Relaxed structures from a DFT study of HCOO adsorbed on Mo(110) precovered with 7.1 F per nm²

They can include metastable forms and reference structures, such as a clean host or a free molecule. Learned potentials proposed many of the starting structures, and made any amorphous part.

A slab (CF8HMo64O2), relaxed in rev-vdW-DF2 with the first 32 atoms held:
76
Lattice="10.9074 0 0 -3.6358 10.2836 0 0 0 22.5" pbc="T T F"
Mo 0 0 6
Mo 2.727 0 6
Mo 5.454 0 6
Mo 8.181 0 6
Mo -0.909 2.571 6
Mo 1.818 2.571 6
Mo 4.545 2.571 6
Mo 7.272 2.571 6
Mo -1.818 5.142 6
Mo 0.909 5.142 6
Mo 3.636 5.142 6
Mo 6.363 5.142 6
Mo -2.727 7.713 6
Mo 0 7.713 6
Mo 2.727 7.713 6
Mo 5.454 7.713 6
Mo 0.909 1.285 8.226
Mo 3.636 1.285 8.226
Mo 6.363 1.285 8.226
Mo 9.089 1.285 8.226
Mo 0 3.856 8.226
Mo 2.727 3.856 8.226
Mo 5.454 3.856 8.226
Mo 8.181 3.856 8.226
Mo -0.909 6.427 8.226
Mo 1.818 6.427 8.226
Mo 4.545 6.427 8.226
Mo 7.272 6.427 8.226
Mo -1.818 8.998 8.226
Mo 0.909 8.998 8.226
Mo 3.636 8.998 8.226
Mo 6.363 8.998 8.226
Mo 0.017 0.03 10.433
Mo 3.609 5.122 10.435
Mo -2.699 7.713 10.444
Mo 7.285 2.55 10.458
Mo -0.902 2.57 10.458
Mo 1.813 2.572 10.482
Mo 4.558 2.552 10.459
Mo 0.907 5.143 10.488
Mo 6.371 5.139 10.473
Mo 9.066 5.151 10.485
Mo 0.02 7.698 10.481
Mo 2.755 7.702 10.456
Mo 5.47 7.711 10.465
Mo -0.887 10.278 10.462
Mo 1.849 10.252 10.494
Mo 4.569 10.277 10.473
Mo 5.431 3.795 12.542
Mo 3.601 1.31 12.605
Mo 9.082 1.37 12.637
Mo -0.047 3.903 12.606
Mo 4.516 6.301 12.599
Mo -0.908 6.389 12.64
Mo 6.471 8.919 12.586
Mo -1.824 9.076 12.583
Mo 1.019 1.131 12.703
Mo 6.536 1.134 12.709
Mo 2.89 3.722 12.668
Mo 8.295 3.758 12.673
Mo 7.189 6.419 12.704
Mo 1.813 6.46 12.668
Mo 1.087 8.892 12.678
Mo 3.697 9.006 12.685
F 4.81 0.478 14.115
F 1.251 3.05 14.051
F 6.565 2.976 14.112
F 3.012 5.515 14.129
F 0.362 5.615 14.139
F -0.646 8.252 14.112
F 10.389 1.001 14.227
F 8.43 5.5 14.166
O 5.79 6.449 14.345
O 5.173 8.705 14.269
C 6.117 7.756 14.536
H 6.715 7.957 15.434

A slab (CF8HMo64O2), relaxed in rev-vdW-DF2 with the first 32 atoms held:
76
Lattice="10.9074 0 0 -3.6358 10.2836 0 0 0 22.5" pbc="T T F"
Mo 0 0 6
Mo 2.727 0 6
Mo 5.454 0 6
Mo 8.181 0 6
Mo -0.909 2.571 6
Mo 1.818 2.571 6
Mo 4.545 2.571 6
Mo 7.272 2.571 6
Mo -1.818 5.142 6
Mo 0.909 5.142 6
Mo 3.636 5.142 6
Mo 6.363 5.142 6
Mo -2.727 7.713 6
Mo 0 7.713 6
Mo 2.727 7.713 6
Mo 5.454 7.713 6
Mo 0.909 1.285 8.226
Mo 3.636 1.285 8.226
Mo 6.363 1.285 8.226
Mo 9.089 1.285 8.226
Mo 0 3.856 8.226
Mo 2.727 3.856 8.226
Mo 5.454 3.856 8.226
Mo 8.181 3.856 8.226
Mo -0.909 6.427 8.226
Mo 1.818 6.427 8.226
Mo 4.545 6.427 8.226
Mo 7.272 6.427 8.226
Mo -1.818 8.998 8.226
Mo 0.909 8.998 8.226
Mo 3.636 8.998 8.226
Mo 6.363 8.998 8.226
Mo -0.88 2.59 10.438
Mo 1.834 2.572 10.442
Mo 2.708 7.687 10.429
Mo -0.907 10.28 10.439
Mo 8.178 0.011 10.461
Mo 10.898 0.01 10.488
Mo 4.582 2.555 10.512
Mo 7.275 2.568 10.482
Mo -1.817 5.138 10.46
Mo 0.919 5.143 10.463
Mo 3.655 5.114 10.485
Mo 6.349 5.158 10.461
Mo -0.002 7.694 10.461
Mo 5.455 7.694 10.458
Mo 8.138 7.749 10.486
Mo 1.828 10.266 10.464
Mo 3.754 1.235 12.593
Mo 0.927 1.277 12.586
Mo 9.142 1.318 12.622
Mo 2.611 3.829 12.607
Mo 8.104 3.943 12.566
Mo 4.41 6.366 12.62
Mo -1.045 6.488 12.595
Mo -1.653 8.999 12.647
Mo 0.793 9.036 12.643
Mo 3.709 8.971 12.553
Mo 0.125 3.735 12.664
Mo 1.97 6.413 12.701
Mo 7.404 6.468 12.652
Mo 6.442 1.264 12.787
Mo 5.613 3.857 12.771
Mo 6.237 9.055 12.782
F 0.126 5.504 14.039
F 3.626 2.774 14.111
F 9.341 3.155 14.081
F 1.5 7.844 14.22
F -2.413 10.201 14.207
F 5.121 5.296 14.264
F 6.795 7.639 14.278
O 3.393 10.119 14.316
O 9.346 0.098 14.416
F 6.25 2.594 14.386
C 4.616 9.603 14.593
H 4.654 8.917 15.448

A slab (CF8HMo64O2), relaxed in rev-vdW-DF2 with the first 32 atoms held:
76
Lattice="10.9074 0 0 -3.6358 10.2836 0 0 0 22.5" pbc="T T F"
Mo 0 0 6
Mo 2.727 0 6
Mo 5.454 0 6
Mo 8.181 0 6
Mo -0.909 2.571 6
Mo 1.818 2.571 6
Mo 4.545 2.571 6
Mo 7.272 2.571 6
Mo -1.818 5.142 6
Mo 0.909 5.142 6
Mo 3.636 5.142 6
Mo 6.363 5.142 6
Mo -2.727 7.713 6
Mo 0 7.713 6
Mo 2.727 7.713 6
Mo 5.454 7.713 6
Mo 0.909 1.285 8.226
Mo 3.636 1.285 8.226
Mo 6.363 1.285 8.226
Mo 9.089 1.285 8.226
Mo 0 3.856 8.226
Mo 2.727 3.856 8.226
Mo 5.454 3.856 8.226
Mo 8.181 3.856 8.226
Mo -0.909 6.427 8.226
Mo 1.818 6.427 8.226
Mo 4.545 6.427 8.226
Mo 7.272 6.427 8.226
Mo -1.818 8.998 8.226
Mo 0.909 8.998 8.226
Mo 3.636 8.998 8.226
Mo 6.363 8.998 8.226
Mo 0 0.038 10.44
Mo -0.89 2.578 10.447
Mo 4.539 2.551 10.428
Mo 7.286 2.571 10.436
Mo 2.744 0.002 10.461
Mo 1.822 2.572 10.456
Mo 0.921 5.135 10.454
Mo 3.637 5.113 10.456
Mo 6.355 5.14 10.486
Mo 9.056 5.178 10.484
Mo -2.694 7.721 10.452
Mo 0.011 7.718 10.474
Mo 2.741 7.692 10.466
Mo 5.46 7.711 10.457
Mo 1.851 10.261 10.517
Mo 4.552 10.275 10.518
Mo 6.329 1.271 12.603
Mo 3.571 1.356 12.585
Mo 8.249 3.704 12.644
Mo 5.497 3.773 12.599
Mo -0.079 3.957 12.579
Mo 4.507 6.389 12.615
Mo 1.731 6.483 12.618
Mo 6.476 8.896 12.593
Mo -1.825 9.141 12.601
Mo 0.958 1.149 12.688
Mo 9.026 1.407 12.695
Mo 2.886 3.778 12.663
Mo -0.865 6.282 12.677
Mo 1.025 8.846 12.718
Mo 3.726 8.87 12.749
Mo 7.192 6.498 12.757
F 1.22 3.2 14.041
F 4.822 0.503 14.064
F 7.534 0.459 14.106
F 2.881 5.527 14.107
F 10.41 1.116 14.242
F 6.882 3.941 14.228
F -0.565 8.645 14.181
F -2.22 6.35 14.273
O 5.26 8.713 14.333
O 5.766 6.443 14.374
C 6.157 7.73 14.578
H 6.81 7.888 15.446

A slab (CF8HMo64O2), relaxed in rev-vdW-DF2 with the first 32 atoms held:
76
Lattice="10.9074 0 0 -3.6358 10.2836 0 0 0 22.5" pbc="T T F"
Mo 0 0 6
Mo 2.727 0 6
Mo 5.454 0 6
Mo 8.181 0 6
Mo -0.909 2.571 6
Mo 1.818 2.571 6
Mo 4.545 2.571 6
Mo 7.272 2.571 6
Mo -1.818 5.142 6
Mo 0.909 5.142 6
Mo 3.636 5.142 6
Mo 6.363 5.142 6
Mo -2.727 7.713 6
Mo 0 7.713 6
Mo 2.727 7.713 6
Mo 5.454 7.713 6
Mo 0.909 1.285 8.226
Mo 3.636 1.285 8.226
Mo 6.363 1.285 8.226
Mo 9.089 1.285 8.226
Mo 0 3.856 8.226
Mo 2.727 3.856 8.226
Mo 5.454 3.856 8.226
Mo 8.181 3.856 8.226
Mo -0.909 6.427 8.226
Mo 1.818 6.427 8.226
Mo 4.545 6.427 8.226
Mo 7.272 6.427 8.226
Mo -1.818 8.998 8.226
Mo 0.909 8.998 8.226
Mo 3.636 8.998 8.226
Mo 6.363 8.998 8.226
Mo 0.02 0.028 10.433
Mo 2.745 0.001 10.448
Mo 8.2 -0.001 10.443
Mo 0.921 5.129 10.445
Mo 3.611 5.119 10.429
Mo -0.894 2.572 10.451
Mo 1.823 2.566 10.465
Mo 4.549 2.559 10.464
Mo 7.271 2.568 10.47
Mo 6.364 5.144 10.501
Mo 9.057 5.167 10.476
Mo -0.005 7.713 10.455
Mo 2.729 7.705 10.51
Mo 5.446 7.697 10.484
Mo 8.17 7.718 10.474
Mo 1.83 10.265 10.511
Mo 6.343 8.971 12.538
Mo 3.49 1.27 12.64
Mo 5.337 3.757 12.624
Mo 8.344 3.854 12.634
Mo -0.055 3.99 12.602
Mo 4.622 6.281 12.631
Mo -0.78 6.412 12.603
Mo -1.89 8.983 12.608
Mo 0.937 9.027 12.645
Mo 0.977 1.092 12.661
Mo 6.58 1.227 12.667
Mo 9.07 1.407 12.651
Mo 2.821 3.751 12.661
Mo 1.721 6.525 12.655
Mo 7.127 6.342 12.844
Mo 3.677 9.093 12.765
F 1.249 3.449 14.136
F 2.964 5.6 14.066
F -1.831 7.423 14.14
F 4.23 0.148 14.239
F 10.45 1.212 14.229
F 5.975 2.541 14.213
F 2.226 8.182 14.152
F 7.685 4.902 14.295
O 5.142 8.956 14.316
O 5.727 6.702 14.453
C 6.069 8.005 14.581
H 6.734 8.235 15.424

A slab (F8Mo64), relaxed in rev-vdW-DF2 with the first 32 atoms held:
72
Lattice="10.9074 0 0 -3.6358 10.2836 0 0 0 22.5" pbc="T T F"
Mo 0 0 6
Mo 2.727 0 6
Mo 5.454 0 6
Mo 8.181 0 6
Mo -0.909 2.571 6
Mo 1.818 2.571 6
Mo 4.545 2.571 6
Mo 7.272 2.571 6
Mo -1.818 5.142 6
Mo 0.909 5.142 6
Mo 3.636 5.142 6
Mo 6.363 5.142 6
Mo -2.727 7.713 6
Mo 0 7.713 6
Mo 2.727 7.713 6
Mo 5.454 7.713 6
Mo 0.909 1.285 8.226
Mo 3.636 1.285 8.226
Mo 6.363 1.285 8.226
Mo 9.089 1.285 8.226
Mo 0 3.856 8.226
Mo 2.727 3.856 8.226
Mo 5.454 3.856 8.226
Mo 8.181 3.856 8.226
Mo -0.909 6.427 8.226
Mo 1.818 6.427 8.226
Mo 4.545 6.427 8.226
Mo 7.272 6.427 8.226
Mo -1.818 8.998 8.226
Mo 0.909 8.998 8.226
Mo 3.636 8.998 8.226
Mo 6.363 8.998 8.226
Mo -0.888 2.562 10.446
Mo 4.544 2.562 10.44
Mo 7.278 2.581 10.447
Mo 5.463 7.711 10.442
Mo -0.002 0.005 10.451
Mo 1.821 2.57 10.461
Mo 0.929 5.13 10.462
Mo 3.652 5.121 10.474
Mo 6.364 5.143 10.495
Mo 9.075 5.157 10.477
Mo 0.004 7.712 10.485
Mo 2.74 7.688 10.461
Mo 8.18 7.707 10.48
Mo -0.892 10.276 10.46
Mo 1.837 10.278 10.497
Mo 4.549 10.282 10.483
Mo 6.348 1.251 12.619
Mo 3.597 1.366 12.579
Mo 8.257 3.701 12.645
Mo 5.487 3.834 12.617
Mo -0.088 3.915 12.604
Mo 1.726 6.488 12.63
Mo 4.574 6.451 12.639
Mo 3.717 8.894 12.594
Mo 6.517 8.946 12.644
Mo -1.799 9.12 12.61
Mo 1.005 1.169 12.658
Mo 8.978 1.351 12.652
Mo 2.909 3.819 12.67
Mo -0.837 6.253 12.682
Mo 7.187 6.582 12.696
Mo 0.985 8.849 12.715
F 7.528 0.236 14.101
F 4.837 0.511 14.067
F 10.251 0.512 14.111
F 1.144 3.026 14.056
F 2.919 5.571 14.125
F 6.91 4.116 14.208
F 8.631 6.409 14.223
F -0.541 8.692 14.215
